Relaxed point defects in Mg2AgAlSe4 (Pmn21)

Each is one defect in a periodic cell, named by the atoms that it adds and removes. Nearby atoms may have rearranged, and its site needn't be the most stable one. Unless it was free, the lattice is the bulk crystal's, which may come from another functional.

One Se vacancy (Ag8Al8Mg16Se31), relaxed in r2SCAN:
63
Lattice="8.438 7.1079 -6.8125 16.876 0 -13.625 -16.876 -14.2158 0" pbc="T T T"
Se 12.643 -1.367 -18.049
Se 21.086 5.738 -18.048
Se 18.825 2.315 -17.909
Se 10.354 -4.836 -17.716
Al 16.876 1.212 -17.057
Mg 10.52 -2.353 -17.015
Mg 18.966 4.739 -17.017
Al 8.438 -5.972 -16.764
Se 16.876 1.322 -14.651
Se 2.289 -9.532 -14.428
Se 4.224 -6.097 -14.355
Se 10.642 -2.44 -14.435
Ag 8.438 -7.017 -14.339
Se 12.614 1.014 -14.32
Mg 6.43 -4.94 -13.691
Mg 10.446 -4.94 -13.691
Ag 16.876 5.92 -13.652
Al 4.243 -8.383 -13.635
Al 12.614 -1.297 -13.631
Ag 8.438 -1.13 -13.583
Mg 2.121 -11.97 -13.525
Mg 14.755 2.246 -13.525
Se 4.228 -1.37 -11.236
Se 12.671 5.741 -11.236
Se 6.489 -4.793 -11.097
Se 10.394 2.361 -11.051
Se 0 -8.148 -10.964
Se 1.981 -4.784 -11.037
Se -1.916 -11.944 -10.904
Se 8.438 -1.035 -10.917
Mg 10.477 4.832 -10.274
Mg -2.082 -9.461 -10.202
Ag 4.254 -5.998 -10.184
Al 0 -5.866 -10.231
Mg 2.108 -2.355 -10.175
Mg 6.348 -2.369 -10.205
Ag 12.618 1.115 -10.22
Al 8.438 1.26 -10.22
Se 0 -5.78 -7.834
Se 8.438 1.322 -7.819
Se -6.173 -9.434 -7.672
Se -2.204 -9.548 -7.622
Se 6.149 -2.425 -7.615
Se 2.118 -2.181 -7.595
Se -4.176 -6.094 -7.508
Se 4.214 1.011 -7.543
Mg -6.305 -11.871 -6.811
Al -4.176 -8.405 -6.819
Ag -8.438 -8.256 -6.787
Mg -2.089 -4.684 -6.828
Mg 2.089 -4.684 -6.828
Al 4.195 -1.275 -6.822
Mg 6.305 2.345 -6.811
Se 0 -0.968 -4.385
Se -10.419 -11.892 -4.224
Se -1.956 -4.747 -4.238
Se -8.438 -8.177 -4.108
Mg -2.039 -2.276 -3.462
Ag -12.692 -13.106 -3.371
Mg -10.546 -9.463 -3.362
Ag -4.18 -5.992 -3.407
Se -2.265 -2.326 -0.859
Se -10.556 -9.289 -0.782
